Relaxed crystal structures

Ru2Sn3 (P-4c2), relaxed in r2SCAN:
{"group": "P-4c2", "cell": {"a": 6.196, "c": 9.973}, "sites": [["Ru", "2a", 0, 0, 0.25], ["Ru", "2d", 0.5, 0.5, 0], ["Ru", "4i", 0, 0.5, 0.1238], ["Sn", "4e", 0.3205, 0.3205, 0.25], ["Sn", "8j", 0.1582, 0.2782, 0.9159]]}

RuAt2 (Fd-3m), relaxed in r2SCAN:
{"group": "Fd-3m", "origin": 2, "cell": {"a": 11.617}, "sites": [["Ru", "16d", 0.5, 0.5, 0.5], ["At", "32e", 0.2597, 0.2597, 0.2597]]}

Ru2SiTe4 (Fd-3m), relaxed in r2SCAN:
{"group": "Fd-3m", "origin": 2, "cell": {"a": 11.231}, "sites": [["Ru", "16d", 0.5, 0.5, 0.5], ["Si", "8a", 0.125, 0.125, 0.125], ["Te", "32e", 0.264, 0.264, 0.264]]}

RuSiAt (P21/c), relaxed in r2SCAN:
{"group": "P2_1/c", "cell": {"a": 6.861, "b": 6.448, "c": 6.545, "beta": 114.06}, "sites": [["Ru", "4e", 0.3037, 0.0273, 0.2948], ["Si", "4e", 0.3963, 0.3214, 0.1477], ["At", "4e", 0.1444, 0.6238, 0.3467]]}

RuAs2Te (P-1), relaxed in r2SCAN:
{"group": "P-1", "cell": {"a": 7.622, "b": 7.618, "c": 7.665, "alpha": 109.08, "beta": 109.65, "gamma": 110.1}, "sites": [["Ru", "1h", 0.5, 0.5, 0.5], ["Ru", "1d", 0.5, 0, 0], ["Ru", "1c", 0, 0.5, 0], ["Ru", "1b", 0, 0, 0.5], ["Te", "2i", 0.4901, 0.1425, 0.3452], ["As", "2i", 0.1668, 0.8377, 0.3308], ["Te", "2i", 0.3472, 0.4894, 0.1422], ["As", "2i", 0.327, 0.1674, 0.8393], ["As", "2i", 0.1429, 0.3474, 0.4926], ["As", "2i", 0.8564, 0.3493, 0.2046]]}

RuAsPo (P21/c), relaxed in r2SCAN:
{"group": "P2_1/c", "cell": {"a": 6.558, "b": 6.448, "c": 6.565, "beta": 113.48}, "sites": [["Ru", "4e", 0.2937, 0.0157, 0.2971], ["As", "4e", 0.3597, 0.3527, 0.1648], ["Po", "4e", 0.1553, 0.6253, 0.3624]]}
